Relaxed structures from a DFT study of the reaction Fe* + TiCl4(g) → [1 Ti in Fe's place, with 1 Cl adsorbed]* + FeCl3(g) at a top Fe atom (originally bonded to 5 O) on bare α-Fe2O3(01-12)

They can include metastable forms and reference structures, such as a clean host or a free molecule. Learned potentials proposed many of the starting structures, and made any amorphous part.

A slab (ClFe59O90Ti, net moment 5 μB), relaxed in r2SCAN+rVV10 with the first 50 atoms held:
151
Lattice="11.3597 0 0 0.7456 11.8824 0 0 0 30" pbc="T T F"
O 6.756 0.322 6.004
O 8.846 2.264 6
O 2.361 2.699 6.004
O 4.451 4.641 6
O 9.326 5.075 6.004
O 11.416 7.017 6
O 4.932 7.452 6.004
O 7.021 9.393 6
O 11.896 9.828 6.004
O 2.627 11.77 6
Fe 8.543 0.451 6.428
Fe 1.007 1.45 6.427
Fe 4.148 2.827 6.428
Fe 7.972 3.827 6.427
Fe 11.113 5.204 6.428
Fe 3.577 6.203 6.427
Fe 6.718 7.58 6.428
Fe 10.542 8.58 6.427
Fe 2.323 9.957 6.428
Fe 6.147 10.956 6.427
O 10.634 0.677 7.007
O 4.448 0.952 7.003
O 6.24 3.054 7.007
O 11.413 3.328 7.003
O 1.845 5.43 7.007
O 7.018 5.705 7.003
O 8.81 7.807 7.007
O 2.623 8.081 7.003
O 4.415 10.183 7.007
O 9.588 10.458 7.003
Fe 2.974 0.043 7.816
Fe 6.285 1.32 7.816
Fe 9.939 2.419 7.816
Fe 1.891 3.697 7.816
Fe 5.544 4.796 7.816
Fe 8.855 6.073 7.816
Fe 1.149 7.172 7.816
Fe 4.461 8.45 7.816
Fe 8.114 9.549 7.816
Fe 11.426 10.826 7.816
O 8.187 1.076 8.26
O 1.725 1.498 8.261
O 3.792 3.453 8.26
O 8.69 3.874 8.261
O 10.757 5.829 8.26
O 4.295 6.251 8.261
O 6.363 8.206 8.26
O 11.26 8.627 8.261
O 1.968 10.582 8.26
O 6.865 11.004 8.261
O 5.607 1.515 9.608
O 10.47 1.956 9.61
O 1.211 3.89 9.608
O 6.077 4.332 9.608
O 8.178 6.269 9.606
O 1.68 6.706 9.607
O 3.782 8.646 9.606
O 8.647 9.085 9.607
O 10.748 11.024 9.605
O 4.255 11.463 9.608
Fe 8.85 0.635 9.986
Fe 0.993 1.812 9.987
Fe 4.454 3.013 9.984
Fe 7.96 4.189 9.986
Fe 11.421 5.386 9.985
Fe 3.56 6.567 9.984
Fe 7.03 7.769 9.984
Fe 10.525 8.947 9.984
Fe 2.631 10.144 9.985
Fe 6.138 11.316 9.988
O 5.475 6.924 10.75
O 10.672 7.183 10.749
O 1.139 0.054 10.752
O 2.905 2.168 10.754
O 8.099 2.429 10.754
O 9.869 4.545 10.756
O 3.705 4.806 10.751
O 1.082 9.299 10.751
O 6.28 9.559 10.758
O 8.047 11.671 10.758
Fe 3.064 0.409 11.52
Fe 6.54 1.587 11.515
Fe 10.015 2.782 11.524
Fe 2.149 3.964 11.522
Fe 5.621 5.163 11.511
Fe 9.12 6.345 11.515
Fe 1.219 7.538 11.519
Fe 4.723 8.718 11.514
Fe 8.197 9.915 11.542
Fe 11.69 11.096 11.52
O 4.941 0.259 11.905
O 9.79 0.708 11.9
O 0.535 2.64 11.902
O 5.399 3.085 11.896
O 7.5 5.025 11.89
O 1 5.46 11.9
O 3.103 7.395 11.888
O 7.975 7.84 11.892
O 10.081 9.772 11.887
O 3.576 10.216 11.893
O 2.328 0.728 13.242
O 7.201 1.139 13.245
O 9.275 3.101 13.245
O 2.819 3.528 13.242
O 4.892 5.481 13.235
O 11.848 7.858 13.238
O 5.383 8.282 13.241
O 0.993 10.67 13.245
O 9.771 5.908 13.25
O 7.489 10.188 13.292
Fe 9.101 0.889 13.689
Fe 1.064 2.171 13.7
Fe 4.713 3.282 13.683
Fe 8.047 4.58 13.677
Fe 11.672 5.651 13.693
Fe 3.635 6.92 13.672
Fe 7.295 8.081 13.677
Fe 10.602 9.318 13.688
Fe 2.891 10.429 13.678
Fe 6.273 11.62 13.681
O 10.939 1.267 14.511
O 4.8 1.545 14.513
O 6.566 3.67 14.486
O 0.364 3.916 14.498
O 2.162 6.024 14.496
O 7.342 6.328 14.496
O 9.125 8.425 14.522
O 2.95 8.681 14.486
O 4.742 10.784 14.493
O 9.883 11.029 14.478
Fe 6.837 1.816 15.047
Fe 3.066 0.771 15.069
Fe 9.987 3.142 15.081
Fe 2.465 4.15 15.078
Fe 5.616 5.537 15.068
Fe 9.415 6.532 15.096
Fe 1.214 7.895 15.069
Fe 4.975 8.898 15.062
Fe 12.007 11.279 15.1
Ti 8.243 10.227 15.413
O 8.615 1.902 15.492
O 2.17 2.331 15.488
O 4.257 4.282 15.486
O 9.124 4.712 15.506
O 11.212 6.651 15.487
O 4.722 7.086 15.496
O 6.795 9.046 15.505
O 11.721 9.463 15.477
O 2.439 11.414 15.494
O 7.324 11.776 15.469
Cl 9.138 10.046 17.458

A slab (ClFe59O90Ti, net moment 5 μB), relaxed in r2SCAN+rVV10 with the first 50 atoms held:
151
Lattice="11.3597 0 0 0.7456 11.8824 0 0 0 30" pbc="T T F"
O 6.756 0.322 6.004
O 8.846 2.264 6
O 2.361 2.699 6.004
O 4.451 4.641 6
O 9.326 5.075 6.004
O 11.416 7.017 6
O 4.932 7.452 6.004
O 7.021 9.393 6
O 11.896 9.828 6.004
O 2.627 11.77 6
Fe 8.543 0.451 6.428
Fe 1.007 1.45 6.427
Fe 4.148 2.827 6.428
Fe 7.972 3.827 6.427
Fe 11.113 5.204 6.428
Fe 3.577 6.203 6.427
Fe 6.718 7.58 6.428
Fe 10.542 8.58 6.427
Fe 2.323 9.957 6.428
Fe 6.147 10.956 6.427
O 10.634 0.677 7.007
O 4.448 0.952 7.003
O 6.24 3.054 7.007
O 11.413 3.328 7.003
O 1.845 5.43 7.007
O 7.018 5.705 7.003
O 8.81 7.807 7.007
O 2.623 8.081 7.003
O 4.415 10.183 7.007
O 9.588 10.458 7.003
Fe 2.974 0.043 7.816
Fe 6.285 1.32 7.816
Fe 9.939 2.419 7.816
Fe 1.891 3.697 7.816
Fe 5.544 4.796 7.816
Fe 8.855 6.073 7.816
Fe 1.149 7.172 7.816
Fe 4.461 8.45 7.816
Fe 8.114 9.549 7.816
Fe 11.426 10.826 7.816
O 8.187 1.076 8.26
O 1.725 1.498 8.261
O 3.792 3.453 8.26
O 8.69 3.874 8.261
O 10.757 5.829 8.26
O 4.295 6.251 8.261
O 6.363 8.206 8.26
O 11.26 8.627 8.261
O 1.968 10.582 8.26
O 6.865 11.004 8.261
O 5.604 1.515 9.605
O 10.468 1.952 9.61
O 1.21 3.891 9.605
O 6.078 4.333 9.607
O 8.178 6.268 9.606
O 1.684 6.711 9.608
O 3.784 8.648 9.609
O 8.651 9.087 9.612
O 10.747 11.024 9.611
O 4.248 11.461 9.608
Fe 8.846 0.637 9.987
Fe 0.991 1.818 9.983
Fe 4.457 3.013 9.985
Fe 7.959 4.188 9.987
Fe 11.423 5.383 9.985
Fe 3.567 6.566 9.986
Fe 7.023 7.754 9.981
Fe 10.545 8.943 9.987
Fe 2.625 10.142 9.987
Fe 6.129 11.327 9.984
O 2.903 2.169 10.75
O 8.096 2.43 10.75
O 1.132 0.057 10.755
O 9.871 4.538 10.755
O 3.705 4.808 10.75
O 5.475 6.922 10.753
O 10.674 7.182 10.752
O 1.078 9.299 10.755
O 6.284 9.562 10.758
O 8.043 11.669 10.75
Fe 3.039 0.411 11.517
Fe 6.545 1.597 11.527
Fe 10.017 2.767 11.524
Fe 2.158 3.96 11.525
Fe 5.62 5.155 11.523
Fe 9.127 6.329 11.519
Fe 1.234 7.533 11.515
Fe 4.725 8.724 11.516
Fe 8.201 9.903 11.479
Fe 11.673 11.119 11.528
O 4.919 0.275 11.885
O 9.772 0.717 11.917
O 0.539 2.641 11.894
O 5.391 3.093 11.892
O 7.505 5.02 11.898
O 1.009 5.461 11.893
O 3.114 7.399 11.898
O 7.974 7.833 11.893
O 10.068 9.775 11.899
O 3.575 10.216 11.896
O 9.27 3.087 13.24
O 2.828 3.522 13.241
O 4.903 5.492 13.243
O 9.79 5.905 13.243
O 0.508 7.852 13.241
O 5.407 8.295 13.24
O 0.995 10.657 13.241
O 2.327 0.721 13.253
O 7.145 1.128 13.254
O 7.469 10.251 13.273
Fe 8.972 0.948 13.704
Fe 1.062 2.166 13.691
Fe 4.731 3.272 13.699
Fe 8.035 4.529 13.69
Fe 11.689 5.654 13.685
Fe 3.645 6.921 13.687
Fe 7.286 7.968 13.669
Fe 10.637 9.305 13.677
Fe 2.903 10.433 13.687
Fe 6.217 11.792 13.684
O 10.949 1.268 14.502
O 4.767 1.554 14.535
O 6.554 3.661 14.49
O 0.37 3.919 14.483
O 2.164 6.029 14.496
O 7.347 6.281 14.512
O 9.131 8.414 14.493
O 2.962 8.687 14.496
O 4.76 10.799 14.502
O 9.895 11.036 14.501
Ti 8.14 10.263 15.011
Fe 3.036 0.773 15.108
Fe 10.01 3.116 15.084
Fe 2.452 4.145 15.069
Fe 5.608 5.509 15.099
Fe 9.437 6.503 15.081
Fe 1.224 7.903 15.081
Fe 5.005 8.909 15.06
Fe 11.996 11.3 15.067
Fe 6.765 1.918 15.473
O 8.644 1.881 15.463
O 2.149 2.335 15.5
O 4.234 4.289 15.471
O 9.142 4.692 15.491
O 11.221 6.659 15.498
O 4.74 7.093 15.491
O 6.837 9.014 15.51
O 11.703 9.469 15.489
O 2.424 11.404 15.498
O 7.358 11.773 15.5
Cl 6.146 2.455 17.503
